Relaxed structures from a DFT study of Al(iPr-amd) adsorbed on Cu(111)

They can include metastable forms and reference structures, such as a clean host or a free molecule. Learned potentials proposed many of the starting structures, and made any amorphous part.

A slab (AlC8Cu100H17N2), relaxed in rev-vdW-DF2 with the first 50 atoms held:
128
Lattice="12.7551 0 0 -6.3776 11.0463 0 0 0 25" pbc="T T F"
Cu 1.275 0.736 6
Cu 3.826 0.736 6
Cu 6.378 0.736 6
Cu 8.929 0.736 6
Cu 11.48 0.736 6
Cu 0 2.946 6
Cu 2.551 2.946 6
Cu 5.102 2.946 6
Cu 7.653 2.946 6
Cu 10.204 2.946 6
Cu -1.276 5.155 6
Cu 1.275 5.155 6
Cu 3.826 5.155 6
Cu 6.378 5.155 6
Cu 8.929 5.155 6
Cu -2.551 7.364 6
Cu 0 7.364 6
Cu 2.551 7.364 6
Cu 5.102 7.364 6
Cu 7.653 7.364 6
Cu -3.827 9.573 6
Cu -1.276 9.573 6
Cu 1.275 9.573 6
Cu 3.826 9.573 6
Cu 6.378 9.573 6
Cu 0 0 8.083
Cu 2.551 0 8.083
Cu 5.102 0 8.083
Cu 7.653 0 8.083
Cu 10.204 0 8.083
Cu -1.276 2.209 8.083
Cu 1.276 2.209 8.083
Cu 3.826 2.209 8.083
Cu 6.378 2.209 8.083
Cu 8.929 2.209 8.083
Cu -2.551 4.418 8.083
Cu 0 4.418 8.083
Cu 2.551 4.418 8.083
Cu 5.102 4.418 8.083
Cu 7.653 4.418 8.083
Cu -3.827 6.628 8.083
Cu -1.276 6.628 8.083
Cu 1.275 6.628 8.083
Cu 3.826 6.628 8.083
Cu 6.378 6.628 8.083
Cu -5.102 8.837 8.083
Cu -2.551 8.837 8.083
Cu 0 8.837 8.083
Cu 2.551 8.837 8.083
Cu 5.102 8.837 8.083
Cu -1.279 3.684 10.149
Cu 8.924 3.685 10.148
Cu 2.543 10.308 10.113
Cu -0.008 1.472 10.161
Cu 2.545 1.475 10.155
Cu 5.099 1.473 10.16
Cu 7.649 1.467 10.154
Cu 10.199 1.468 10.153
Cu 1.272 3.683 10.15
Cu 3.819 3.683 10.15
Cu 6.369 3.685 10.15
Cu -2.556 5.896 10.151
Cu -0.005 5.898 10.151
Cu 2.545 5.897 10.152
Cu 5.096 5.896 10.15
Cu 7.647 5.895 10.153
Cu -3.832 8.105 10.155
Cu -1.282 8.107 10.155
Cu 1.269 8.112 10.156
Cu 3.818 8.109 10.153
Cu 6.373 8.107 10.153
Cu -5.108 10.314 10.156
Cu -2.556 10.313 10.158
Cu -0.003 10.313 10.153
Cu 5.096 10.316 10.151
Cu 1.264 0.743 12.223
Cu 3.814 0.743 12.225
Cu 6.365 0.738 12.24
Cu 8.922 0.74 12.214
Cu 11.467 0.737 12.249
Cu -0.011 2.951 12.217
Cu 2.539 2.953 12.22
Cu 5.089 2.952 12.217
Cu 7.641 2.953 12.2
Cu 10.193 2.953 12.205
Cu -1.287 5.161 12.213
Cu 1.262 5.16 12.207
Cu 3.816 5.16 12.209
Cu 6.367 5.161 12.217
Cu 8.918 5.162 12.214
Cu -2.564 7.369 12.219
Cu -0.016 7.37 12.218
Cu 2.539 7.378 12.215
Cu 5.094 7.37 12.211
Cu 7.643 7.37 12.222
Cu -3.838 9.579 12.222
Cu -1.291 9.579 12.229
Cu 1.244 9.581 12.246
Cu 3.83 9.587 12.221
Cu 6.37 9.58 12.226
Al 2.531 10.254 14.215
H 2.625 6.802 14.604
H 7.22 2.255 14.701
H 9.789 2.66 14.771
H 5.048 7.724 14.86
C 2.526 6.834 15.704
N 8.796 0.318 15.799
C 7.239 2.205 15.803
N 2.974 9.233 15.809
C 9.738 2.595 15.871
H 1.467 7.014 15.94
C 4.896 7.697 15.952
H 6.415 1.55 16.122
H 2.815 5.845 16.088
H 10.708 2.215 16.229
H 7.056 3.22 16.185
C 8.587 1.678 16.291
H 9.591 3.614 16.262
H 5.231 6.713 16.317
C 3.42 7.927 16.288
H 5.534 8.475 16.398
C 2.859 10.344 16.549
H 8.555 1.644 17.395
H 3.302 7.898 17.386
C 3.187 10.462 18.008
H 10.262 0.25 18.168
H 3.64 9.547 18.399
H 2.275 10.678 18.586

A slab (AlC8Cu100H17N2), relaxed in rev-vdW-DF2 with the first 50 atoms held:
128
Lattice="12.7551 0 0 -6.3776 11.0463 0 0 0 25" pbc="T T F"
Cu 1.275 0.736 6
Cu 3.826 0.736 6
Cu 6.378 0.736 6
Cu 8.929 0.736 6
Cu 11.48 0.736 6
Cu 0 2.946 6
Cu 2.551 2.946 6
Cu 5.102 2.946 6
Cu 7.653 2.946 6
Cu 10.204 2.946 6
Cu -1.276 5.155 6
Cu 1.275 5.155 6
Cu 3.826 5.155 6
Cu 6.378 5.155 6
Cu 8.929 5.155 6
Cu -2.551 7.364 6
Cu 0 7.364 6
Cu 2.551 7.364 6
Cu 5.102 7.364 6
Cu 7.653 7.364 6
Cu -3.827 9.573 6
Cu -1.276 9.573 6
Cu 1.275 9.573 6
Cu 3.826 9.573 6
Cu 6.378 9.573 6
Cu 0 0 8.083
Cu 2.551 0 8.083
Cu 5.102 0 8.083
Cu 7.653 0 8.083
Cu 10.204 0 8.083
Cu -1.276 2.209 8.083
Cu 1.276 2.209 8.083
Cu 3.826 2.209 8.083
Cu 6.378 2.209 8.083
Cu 8.929 2.209 8.083
Cu -2.551 4.418 8.083
Cu 0 4.418 8.083
Cu 2.551 4.418 8.083
Cu 5.102 4.418 8.083
Cu 7.653 4.418 8.083
Cu -3.827 6.628 8.083
Cu -1.276 6.628 8.083
Cu 1.275 6.628 8.083
Cu 3.826 6.628 8.083
Cu 6.378 6.628 8.083
Cu -5.102 8.837 8.083
Cu -2.551 8.837 8.083
Cu 0 8.837 8.083
Cu 2.551 8.837 8.083
Cu 5.102 8.837 8.083
Cu 2.549 1.481 10.14
Cu 5.099 1.473 10.13
Cu 3.818 3.686 10.133
Cu 6.367 3.682 10.149
Cu 7.649 5.895 10.147
Cu -3.83 8.103 10.148
Cu 6.372 8.103 10.148
Cu -0.006 1.482 10.154
Cu 7.644 1.473 10.159
Cu 10.194 1.478 10.153
Cu -1.282 3.688 10.155
Cu 1.273 3.685 10.155
Cu 8.923 3.686 10.151
Cu -2.554 5.895 10.153
Cu -0.006 5.895 10.158
Cu 2.541 5.893 10.158
Cu 5.09 5.893 10.155
Cu -1.281 8.106 10.154
Cu 1.268 8.106 10.156
Cu 3.818 8.105 10.152
Cu -5.107 10.317 10.152
Cu -2.555 10.32 10.154
Cu -0.006 10.315 10.16
Cu 2.544 10.313 10.156
Cu 5.094 10.314 10.151
Cu 3.826 0.74 12.226
Cu 6.359 0.745 12.248
Cu 8.914 0.743 12.224
Cu 11.464 0.744 12.21
Cu 1.267 0.751 12.21
Cu 5.092 2.947 12.202
Cu -0.017 2.959 12.224
Cu 2.524 2.972 12.24
Cu 7.643 2.954 12.21
Cu 10.19 2.953 12.219
Cu -1.291 5.164 12.225
Cu 1.257 5.167 12.233
Cu 3.807 5.156 12.23
Cu 6.368 5.163 12.197
Cu 8.917 5.165 12.215
Cu -2.564 7.371 12.218
Cu -0.013 7.374 12.221
Cu 2.539 7.373 12.219
Cu 5.088 7.373 12.21
Cu 7.64 7.373 12.211
Cu -3.837 9.579 12.205
Cu -1.287 9.579 12.224
Cu 1.263 9.583 12.226
Cu 3.814 9.581 12.219
Cu 6.364 9.579 12.206
Al 3.771 2.251 14.209
H 0.871 0.378 14.61
H 5.618 5.201 14.633
H 7.232 3.162 14.818
H -3.455 9.84 14.864
C 0.851 0.473 15.711
C 5.557 5.199 15.736
N 3.128 1.353 15.803
N 4.678 2.917 15.79
C 7.123 3.218 15.915
H 0.443 1.466 15.954
H 4.575 5.608 16.016
C -3.549 9.958 15.956
H 6.344 5.87 16.112
H 6.543 10.748 16.093
C 2.252 0.29 16.29
H 7.258 2.201 16.315
C 5.748 3.785 16.279
H 7.928 3.86 16.302
H -4.206 9.157 16.328
H -2.547 9.826 16.393
C 4.035 2.01 16.539
H 2.17 0.383 17.388
H 5.672 3.838 17.381
C 4.311 1.772 17.993
H 5.391 1.795 18.185
H 3.916 0.806 18.325
H 3.846 2.564 18.602

A slab (AlC8Cu100H17N2), relaxed in rev-vdW-DF2 with the first 50 atoms held:
128
Lattice="12.7551 0 0 -6.3776 11.0463 0 0 0 25" pbc="T T F"
Cu 1.275 0.736 6
Cu 3.826 0.736 6
Cu 6.378 0.736 6
Cu 8.929 0.736 6
Cu 11.48 0.736 6
Cu 0 2.946 6
Cu 2.551 2.946 6
Cu 5.102 2.946 6
Cu 7.653 2.946 6
Cu 10.204 2.946 6
Cu -1.276 5.155 6
Cu 1.275 5.155 6
Cu 3.826 5.155 6
Cu 6.378 5.155 6
Cu 8.929 5.155 6
Cu -2.551 7.364 6
Cu 0 7.364 6
Cu 2.551 7.364 6
Cu 5.102 7.364 6
Cu 7.653 7.364 6
Cu -3.827 9.573 6
Cu -1.276 9.573 6
Cu 1.275 9.573 6
Cu 3.826 9.573 6
Cu 6.378 9.573 6
Cu 0 0 8.083
Cu 2.551 0 8.083
Cu 5.102 0 8.083
Cu 7.653 0 8.083
Cu 10.204 0 8.083
Cu -1.276 2.209 8.083
Cu 1.276 2.209 8.083
Cu 3.826 2.209 8.083
Cu 6.378 2.209 8.083
Cu 8.929 2.209 8.083
Cu -2.551 4.418 8.083
Cu 0 4.418 8.083
Cu 2.551 4.418 8.083
Cu 5.102 4.418 8.083
Cu 7.653 4.418 8.083
Cu -3.827 6.628 8.083
Cu -1.276 6.628 8.083
Cu 1.275 6.628 8.083
Cu 3.826 6.628 8.083
Cu 6.378 6.628 8.083
Cu -5.102 8.837 8.083
Cu -2.551 8.837 8.083
Cu 0 8.837 8.083
Cu 2.551 8.837 8.083
Cu 5.102 8.837 8.083
Cu -0.005 1.48 10.13
Cu 7.643 1.478 10.15
Cu 10.2 1.476 10.146
Cu -5.115 10.315 10.148
Cu 5.096 10.311 10.135
Cu 2.536 1.472 10.156
Cu 5.093 1.477 10.15
Cu -1.278 3.684 10.158
Cu 1.267 3.683 10.159
Cu 3.818 3.683 10.153
Cu 6.369 3.688 10.152
Cu 8.92 3.688 10.152
Cu -2.558 5.894 10.153
Cu -0.006 5.895 10.154
Cu 2.545 5.895 10.151
Cu 5.097 5.899 10.154
Cu 7.645 5.897 10.153
Cu -3.836 8.104 10.155
Cu -1.283 8.104 10.154
Cu 1.269 8.103 10.152
Cu 3.823 8.105 10.158
Cu 6.371 8.114 10.161
Cu -2.561 10.313 10.154
Cu -0.007 10.314 10.152
Cu 2.549 10.311 10.157
Cu 3.812 0.745 12.212
Cu 6.361 0.743 12.217
Cu 8.91 0.747 12.2
Cu 1.256 0.757 12.24
Cu 11.46 0.755 12.196
Cu -0.015 2.945 12.246
Cu 2.539 2.954 12.224
Cu 5.089 2.953 12.217
Cu 7.636 2.955 12.217
Cu 10.186 2.958 12.21
Cu -1.287 5.162 12.218
Cu 1.261 5.161 12.217
Cu 3.812 5.162 12.213
Cu 6.364 5.161 12.218
Cu 8.915 5.164 12.219
Cu -2.564 7.37 12.216
Cu -0.013 7.371 12.219
Cu 2.538 7.372 12.216
Cu 5.089 7.369 12.229
Cu 7.637 7.371 12.221
Cu -3.847 9.583 12.218
Cu -1.289 9.581 12.216
Cu 1.262 9.578 12.214
Cu 3.821 9.584 12.236
Cu 6.353 9.572 12.262
Al 12.676 0.022 14.223
H 9.209 0.473 14.605
H -3.48 9.327 14.65
H 10.37 2.794 14.83
H 3.381 0.828 14.934
C 9.224 0.404 15.707
C -3.574 9.257 15.748
N 11.665 0.566 15.791
N -5.385 10.897 15.831
C 10.358 2.657 15.924
C 3.307 0.676 16.024
H -4.28 8.444 15.971
H 2.889 10.383 15.973
H 8.28 0.828 16.078
H -2.583 8.989 16.145
C 10.421 1.166 16.271
H 9.436 3.114 16.313
H -1.534 3.203 16.336
C -4.048 10.585 16.332
H 4.313 0.442 16.404
H 2.971 1.625 16.472
C -0.001 0.389 16.551
H 10.393 1.063 17.372
H -4.109 10.46 17.429
C 0.075 0.759 18.002
H -0.348 1.761 18.16
H 1.105 0.752 18.37
H 12.24 0.052 18.604

A slab (AlC8Cu100H17N2), relaxed in rev-vdW-DF2 with the first 50 atoms held:
128
Lattice="12.7551 0 0 -6.3776 11.0463 0 0 0 25" pbc="T T F"
Cu 1.275 0.736 6
Cu 3.826 0.736 6
Cu 6.378 0.736 6
Cu 8.929 0.736 6
Cu 11.48 0.736 6
Cu 0 2.946 6
Cu 2.551 2.946 6
Cu 5.102 2.946 6
Cu 7.653 2.946 6
Cu 10.204 2.946 6
Cu -1.276 5.155 6
Cu 1.275 5.155 6
Cu 3.826 5.155 6
Cu 6.378 5.155 6
Cu 8.929 5.155 6
Cu -2.551 7.364 6
Cu 0 7.364 6
Cu 2.551 7.364 6
Cu 5.102 7.364 6
Cu 7.653 7.364 6
Cu -3.827 9.573 6
Cu -1.276 9.573 6
Cu 1.275 9.573 6
Cu 3.826 9.573 6
Cu 6.378 9.573 6
Cu 0 0 8.083
Cu 2.551 0 8.083
Cu 5.102 0 8.083
Cu 7.653 0 8.083
Cu 10.204 0 8.083
Cu -1.276 2.209 8.083
Cu 1.276 2.209 8.083
Cu 3.826 2.209 8.083
Cu 6.378 2.209 8.083
Cu 8.929 2.209 8.083
Cu -2.551 4.418 8.083
Cu 0 4.418 8.083
Cu 2.551 4.418 8.083
Cu 5.102 4.418 8.083
Cu 7.653 4.418 8.083
Cu -3.827 6.628 8.083
Cu -1.276 6.628 8.083
Cu 1.275 6.628 8.083
Cu 3.826 6.628 8.083
Cu 6.378 6.628 8.083
Cu -5.102 8.837 8.083
Cu -2.551 8.837 8.083
Cu 0 8.837 8.083
Cu 2.551 8.837 8.083
Cu 5.102 8.837 8.083
Cu 2.545 1.472 10.138
Cu -2.558 5.894 10.148
Cu 5.098 5.896 10.15
Cu -5.112 10.312 10.13
Cu -2.559 10.314 10.139
Cu -0.003 1.472 10.152
Cu 5.092 1.472 10.155
Cu 7.646 1.476 10.155
Cu 10.198 1.475 10.155
Cu -1.284 3.686 10.15
Cu 1.271 3.683 10.154
Cu 3.823 3.682 10.154
Cu 6.372 3.683 10.152
Cu 8.922 3.684 10.152
Cu -0.007 5.896 10.152
Cu 2.546 5.895 10.151
Cu 7.649 5.896 10.15
Cu -3.833 8.113 10.153
Cu -1.28 8.109 10.155
Cu 1.27 8.105 10.154
Cu 3.821 8.105 10.155
Cu 6.37 8.11 10.159
Cu -0.007 10.316 10.157
Cu 2.545 10.313 10.155
Cu 5.099 10.312 10.161
Cu 1.249 0.734 12.222
Cu 6.369 0.746 12.227
Cu 8.916 0.743 12.222
Cu 11.462 0.743 12.223
Cu 3.832 0.751 12.236
Cu 2.541 2.944 12.217
Cu -0.015 2.953 12.205
Cu 5.096 2.954 12.222
Cu 7.643 2.954 12.219
Cu 10.191 2.954 12.22
Cu -1.287 5.163 12.216
Cu 1.265 5.163 12.211
Cu 3.816 5.162 12.21
Cu 6.366 5.163 12.214
Cu 8.917 5.161 12.213
Cu -2.563 7.372 12.201
Cu -0.012 7.372 12.219
Cu 2.539 7.371 12.219
Cu 5.089 7.372 12.217
Cu 7.639 7.369 12.213
Cu -3.852 9.584 12.223
Cu -1.292 9.588 12.229
Cu 1.263 9.58 12.222
Cu 3.815 9.579 12.221
Cu 6.368 9.586 12.25
Al 2.566 0.052 14.215
H -3.13 7.712 14.641
H 0.19 2.607 14.678
H 2.605 3.587 14.777
H -0.915 9.084 14.852
C -3.192 7.72 15.743
N 2.152 1.084 15.8
C 0.204 2.569 15.781
N -3.233 10.166 15.822
C 2.553 3.511 15.877
C -1.045 9.048 15.947
H -4.256 7.67 16.018
H -0.456 1.747 16.095
H -2.685 6.817 16.113
H 3.577 3.358 16.249
H -0.207 3.519 16.154
C 1.631 2.359 16.286
H 2.176 4.471 16.261
H -0.511 8.161 16.32
C -2.532 8.979 16.304
H -0.575 9.948 16.371
C 2.754 0.163 16.566
H 1.595 2.32 17.39
H -2.625 8.939 17.404
C 2.959 0.316 18.042
H 3.434 1.283 18.257
H -2.791 10.566 18.453
H 1.99 0.302 18.563
